Relaxed surfaces of Sc4O5 (I4/m)

Miller indices refer to the conventional cell with roughly a = 7.0 Å, c = 4.4 Å. A slab's termination, or an adsorbate's site, needn't be the most stable one. Unless it was free, the lattice is the bulk crystal's, which may come from another functional.

A (130) slab (25 O and 20 Sc atoms), relaxed in r2SCAN+rVV10:
45
Lattice="4.3231 0 0 2.1615 10.9548 0 0 0 23.8617" pbc="T T F"
O 4.323 2.173 7.352
Sc 2.162 6.79 7.444
O 2.162 4.368 7.524
O 2.162 0.153 7.563
Sc 4.323 4.328 7.592
O 4.323 6.448 7.633
Sc 2.162 10.847 7.599
Sc 2.162 2.207 7.685
O 2.162 8.778 7.671
O 2.162 6.546 9.537
Sc 2.162 0.007 9.698
O 2.162 2.173 9.72
Sc 2.162 4.35 9.743
O 4.323 4.473 9.692
O 2.162 10.851 9.716
Sc 4.323 6.635 9.783
Sc 2.162 8.706 9.763
O 4.323 8.776 9.897
Sc 4.323 4.409 11.826
Sc 2.162 2.133 11.879
O 2.162 4.291 11.92
O 4.323 6.573 11.931
O 2.162 8.855 11.942
O 4.323 10.932 11.866
Sc 4.323 0.058 11.982
O 4.323 2.214 11.996
Sc 4.323 8.737 12.036
O 4.323 4.37 13.965
O 4.323 0.018 14.141
O 2.162 2.294 14.146
Sc 2.162 4.439 14.098
Sc 4.323 6.511 14.079
Sc 2.162 8.795 14.119
Sc 4.323 2.184 14.164
O 4.323 8.673 14.17
O 2.162 6.6 14.324
O 2.162 4.368 16.191
O 4.323 6.698 16.229
Sc 2.162 10.939 16.177
O 4.323 2.038 16.298
Sc 2.162 2.298 16.263
O 2.162 8.778 16.338
Sc 4.323 8.818 16.27
Sc 2.162 6.356 16.418
O 2.162 0.018 16.51

A (312) slab (35 O and 28 Sc atoms), relaxed in r2SCAN+rVV10:
63
Lattice="5.3548 0 0 1.8646 12.5929 0 0 0 25.3368" pbc="T T F"
O 2.677 11.983 7.696
Sc 5.369 4.317 7.839
Sc 2.004 7.349 7.808
O 3.5 0.971 7.953
O 0.851 2.58 8.144
O 3.535 4.128 8.457
Sc 1.967 10.316 8.475
Sc 4.403 11.946 8.634
Sc 5.297 0.871 8.763
O 1.013 5.758 8.757
Sc 2.657 2.415 9.063
O 3.51 7.061 9.111
O 6.382 8.555 9.359
O 3.625 10.108 9.621
O 6.161 11.579 9.786
Sc 2.768 5.302 9.968
O 1.808 0.656 10.099
Sc 5.309 6.866 10.183
O 4.409 1.906 10.497
Sc 2.752 8.383 10.622
O 1.899 3.513 10.83
Sc 5.404 9.876 10.812
O 4.506 5.065 11.13
O 1.734 6.599 11.389
Sc 3.595 0.204 11.488
Sc 0.846 1.731 11.688
O 4.557 8.151 11.762
Sc 3.651 3.285 12.032
O 1.762 9.537 12.148
Sc 0.907 4.837 12.285
O 4.589 11.075 12.457
O 0 0 12.668
O 2.63 1.518 12.879
Sc 6.312 7.756 13.052
O 5.458 3.056 13.189
Sc 3.569 9.308 13.305
O 2.662 4.442 13.575
Sc 6.374 10.862 13.649
Sc 3.625 12.389 13.849
O 5.486 5.994 13.947
O 2.714 7.528 14.207
Sc 1.815 2.716 14.525
O 5.321 9.08 14.507
Sc 4.467 4.21 14.715
O 2.81 10.687 14.84
Sc 1.91 5.727 15.154
O 5.411 11.936 15.238
Sc 4.451 7.291 15.368
O 1.058 1.014 15.551
O 3.594 2.485 15.716
O 0.838 4.037 15.977
O 3.709 5.532 16.226
Sc 4.563 10.178 16.274
O 6.207 6.835 16.579
Sc 1.923 11.722 16.574
Sc 2.817 0.647 16.703
Sc 5.253 2.276 16.862
O 3.684 8.464 16.88
O 6.369 10.012 17.193
O 3.719 11.622 17.384
Sc 5.215 5.244 17.529
Sc 1.851 8.276 17.497
O 4.542 0.61 17.641

A (141) slab (35 O and 28 Sc atoms), relaxed in r2SCAN+rVV10:
63
Lattice="8.1272 0 0 0.4961 8.1514 0 0 0 25.5743" pbc="T T F"
O 7 5.09 7.613
O 4.242 0.336 7.841
Sc 5.899 6.751 7.811
Sc 2.955 2.335 7.898
O 1.776 3.939 8.185
Sc 0.724 5.659 8.232
O 7.57 7.746 8.259
Sc 5.854 1.309 8.689
O 4.707 3.035 8.78
O 2.136 6.93 9.111
Sc 0.553 0.539 9.189
Sc 6.34 4.24 9.338
O 7.535 2.373 9.423
O 5.162 6.063 9.572
O 2.401 1.616 9.799
Sc 3.953 7.871 9.753
Sc 1.19 3.364 10.136
O 8.172 5.169 10.209
O 5.18 0.854 10.578
Sc 4.014 2.67 10.84
O 2.828 4.469 11.024
Sc 1.673 6.36 11.059
O 0.032 0.013 11.236
Sc 6.969 1.788 11.442
O 5.84 3.711 11.383
Sc 4.622 5.484 11.618
O 3.44 7.268 11.829
O 0.512 2.97 12.154
Sc 7.441 4.745 12.361
O 6.285 6.56 12.541
Sc 4.613 0.28 12.555
O 3.449 2.083 12.787
Sc 2.286 3.886 13.02
O 1.11 5.757 13.033
Sc 8.081 7.572 13.213
O 6.386 1.195 13.42
O 3.955 5.049 13.746
Sc 2.773 6.833 13.956
Sc 8.057 2.378 14.132
O 1.058 0.455 14.191
O 6.867 4.152 14.338
Sc 5.722 5.957 14.515
O 4.567 7.848 14.55
Sc 2.885 1.496 14.735
O 1.719 3.312 14.996
Sc 5.709 0.802 15.439
O 7.35 7.148 15.366
O 4.498 2.549 15.775
Sc 3.441 4.446 15.821
O 2.233 6.254 16.002
O 7.491 1.793 16.151
Sc 1.055 8.077 16.236
Sc 6.345 3.627 16.385
O 5.259 5.387 16.463
O 2.192 1.131 16.794
Sc 1.044 2.856 16.886
O 7.952 4.571 17.316
Sc 6.671 6.658 17.342
O 5.122 0.227 17.389
Sc 3.944 1.831 17.676
O 2.657 3.829 17.734
Sc 1.496 5.566 17.764
O 8.522 7.227 17.961

A (211) slab (25 O and 20 Sc atoms), relaxed in r2SCAN+rVV10 with the first 13 atoms held:
45
Lattice="5.3548 0 0 -2.6176 7.6941 0 0 0 27.5567" pbc="T T F"
Sc 0.908 4.67 12.437
Sc 0.833 1.522 12.487
Sc 3.65 3.122 12.502
Sc 0.957 7.668 12.551
O 2.617 1.554 13.685
O 0.081 3.148 13.708
O 0 0 13.753
O 2.656 4.546 13.798
O 0.12 6.14 13.822
Sc 1.78 0.026 14.955
Sc -0.912 4.572 15.005
Sc 1.904 6.172 15.02
Sc 1.829 3.024 15.07
Sc -1.102 4.659 7.543
Sc 1.347 3.052 7.62
O 3.204 3.297 8.58
O 0.738 4.638 8.705
O 1.02 1.527 8.771
O -1.752 6.099 8.867
O 3.581 0.031 8.99
Sc 0.03 0.098 9.788
Sc 2.762 1.617 9.853
Sc 0.008 6.167 9.91
Sc 2.643 4.673 10.06
O 1.824 0.163 11.147
O 1.723 6.202 11.18
O 4.445 1.488 11.266
O 1.9 3.096 11.301
O -0.897 4.651 11.256
O 0.855 4.608 16.239
O -1.644 6.189 16.229
O 1.008 1.497 16.35
O 3.6 3.033 16.253
O 0.896 7.551 16.364
Sc 2.839 1.524 17.519
Sc -0.016 3.074 17.463
Sc 2.74 7.565 17.516
Sc 0.03 6.08 17.735
O 1.772 0.059 18.723
O 4.612 1.509 18.682
O -0.827 4.525 18.691
O 1.857 6.102 18.675
O 1.72 2.848 18.763
Sc 2.704 4.489 19.356
Sc 0.85 1.422 19.88

A (100) slab (15 O and 12 Sc atoms), relaxed in r2SCAN+rVV10:
27
Lattice="4.3231 0 0 0 6.9284 0 0 0 24.7176" pbc="T T F"
O 2.162 6.409 7.548
Sc 0 6.284 7.555
O 0 1.228 8.21
Sc 2.162 1.589 8.168
O 2.162 3.388 9.024
Sc 2.162 5.396 9.459
O 0 5.609 9.512
O 2.162 0.715 10.087
Sc 0 0.709 10.381
Sc 2.162 2.698 10.974
O 0 2.726 11.116
O 2.162 4.752 11.596
Sc 0 4.901 11.57
O 0 0 12.359
Sc 0 2.027 13.147
O 2.162 2.176 13.122
O 0 4.202 13.601
Sc 2.162 4.23 13.744
Sc 0 6.22 14.337
O 2.162 6.213 14.631
O 0 1.319 15.205
Sc 2.162 1.532 15.258
O 2.162 3.54 15.694
Sc 2.162 5.339 16.55
O 0 5.701 16.508
O 2.162 0.52 17.169
Sc 0 0.645 17.162

A (411) slab (35 O and 28 Sc atoms), relaxed in r2SCAN+rVV10 with the first 24 atoms held:
63
Lattice="8.1272 0 0 -0.4961 8.1514 0 0 0 25.7692" pbc="T T F"
O 2.325 1.234 10.929
Sc 6.455 7.998 11.03
O 2.953 6.616 11.121
O 4.182 3.798 11.61
Sc 0.68 2.416 11.701
O 5.306 1.029 11.802
O 5.906 6.248 12.149
Sc 1.284 7.637 12.054
Sc 2.402 4.859 12.243
O 7.003 3.317 12.495
Sc 3.502 1.93 12.596
O -0.001 0.547 12.687
O 0.733 5.881 13.176
Sc 5.358 4.498 13.267
O 1.857 3.111 13.368
Sc 6.458 1.569 13.621
O 2.953 0.18 13.715
Sc 7.079 6.942 13.809
O 3.553 5.4 14.062
Sc 0.053 4.012 14.162
O 4.677 2.63 14.253
O 5.411 7.964 14.743
Sc 1.908 6.581 14.834
O 6.535 5.194 14.934
O 7.586 8.092 7.642
Sc 4.012 6.679 7.684
O 0.496 5.255 8.038
Sc 3.503 3.26 8.114
O 1.685 2.539 8.156
Sc 6.994 6.42 8.296
O 2.435 7.694 8.53
O 3.48 5.121 8.815
Sc 1.175 0.698 8.863
Sc 0.079 3.572 8.927
O 4.623 2.068 9.171
O 5.229 7.259 9.332
Sc 1.661 5.952 9.495
O 6.393 4.486 9.599
O 7.645 1.781 10.037
Sc 4.088 0.319 10.109
O 0.11 7.19 10.213
Sc 4.793 5.551 10.513
Sc 5.848 2.802 10.638
O 1.203 4.178 10.598
Sc 2.998 3.622 15.208
Sc 4.095 0.882 15.347
O 7.625 2.267 15.296
Sc 4.732 6.133 15.73
O 0.141 7.426 15.73
O 1.197 4.675 15.869
O 2.434 1.914 16.289
Sc 7.137 0.493 16.413
O 3.088 7.284 16.495
O 4.229 4.355 16.683
Sc 7.496 5.653 16.736
Sc 0.604 2.9 16.948
O 5.33 1.296 17.113
Sc 1.896 0.24 17.317
O 5.914 6.868 17.362
O 7.143 3.948 17.737
Sc 5.312 3.181 17.763
O 0.229 1.172 17.858
Sc 4.257 7.796 18.173

A (150) slab (40 O and 32 Sc atoms), relaxed in r2SCAN+rVV10:
72
Lattice="4.3231 0 0 2.1615 17.664 0 0 0 25.5985" pbc="T T F"
Sc 4.323 5.243 7.533
O 2.162 5.372 7.506
Sc 2.162 7.562 7.748
O 4.323 7.215 7.813
O 2.162 9.518 8.195
Sc 2.162 11.574 8.371
O 4.323 11.828 8.354
O 2.162 13.854 8.38
Sc 4.323 13.846 8.724
O 4.323 16.02 8.821
Sc 2.162 15.958 8.901
Sc 2.162 0.736 9.022
O 4.323 0.382 9.181
O 2.162 2.661 9.523
Sc 2.162 4.72 9.568
O 4.323 4.955 9.589
O 2.162 7.056 9.763
Sc 4.323 7.112 10.049
Sc 2.162 9.178 10.259
O 4.323 9.228 10.379
O 2.162 11.317 10.467
Sc 4.323 11.405 10.454
O 4.323 13.569 10.734
Sc 4.323 15.727 11.029
O 2.162 15.842 10.987
O 2.162 0.265 11.091
Sc 4.323 0.319 11.352
Sc 2.162 2.376 11.577
O 4.323 2.439 11.727
Sc 4.323 4.656 11.743
O 2.162 4.505 11.798
O 4.323 6.777 12.13
O 2.162 9.053 12.428
Sc 4.323 8.922 12.498
O 4.323 11.132 12.601
Sc 2.162 11.194 12.725
Sc 4.323 13.264 12.873
O 2.162 13.326 12.997
Sc 2.162 15.536 13.1
O 4.323 15.405 13.17
O 4.323 0.017 13.469
O 2.162 2.289 13.8
Sc 4.323 2.138 13.856
O 4.323 4.355 13.872
Sc 2.162 4.418 14.021
Sc 4.323 6.474 14.246
O 2.162 6.529 14.508
O 4.323 8.616 14.612
Sc 2.162 8.73 14.569
O 2.162 10.889 14.865
Sc 2.162 13.053 15.145
O 4.323 13.141 15.131
O 2.162 15.23 15.219
Sc 4.323 15.28 15.34
Sc 2.162 17.346 15.549
O 4.323 17.402 15.836
O 4.323 1.839 16.01
Sc 2.162 2.074 16.031
O 2.162 4.133 16.076
O 4.323 6.411 16.417
Sc 2.162 6.058 16.576
Sc 4.323 8.5 16.698
O 2.162 8.438 16.778
Sc 2.162 10.612 16.875
O 4.323 10.604 17.219
O 2.162 12.63 17.244
Sc 4.323 12.884 17.228
O 4.323 14.94 17.404
O 2.162 17.243 17.785
Sc 4.323 16.896 17.851
O 2.162 1.422 18.093
Sc 4.323 1.551 18.065
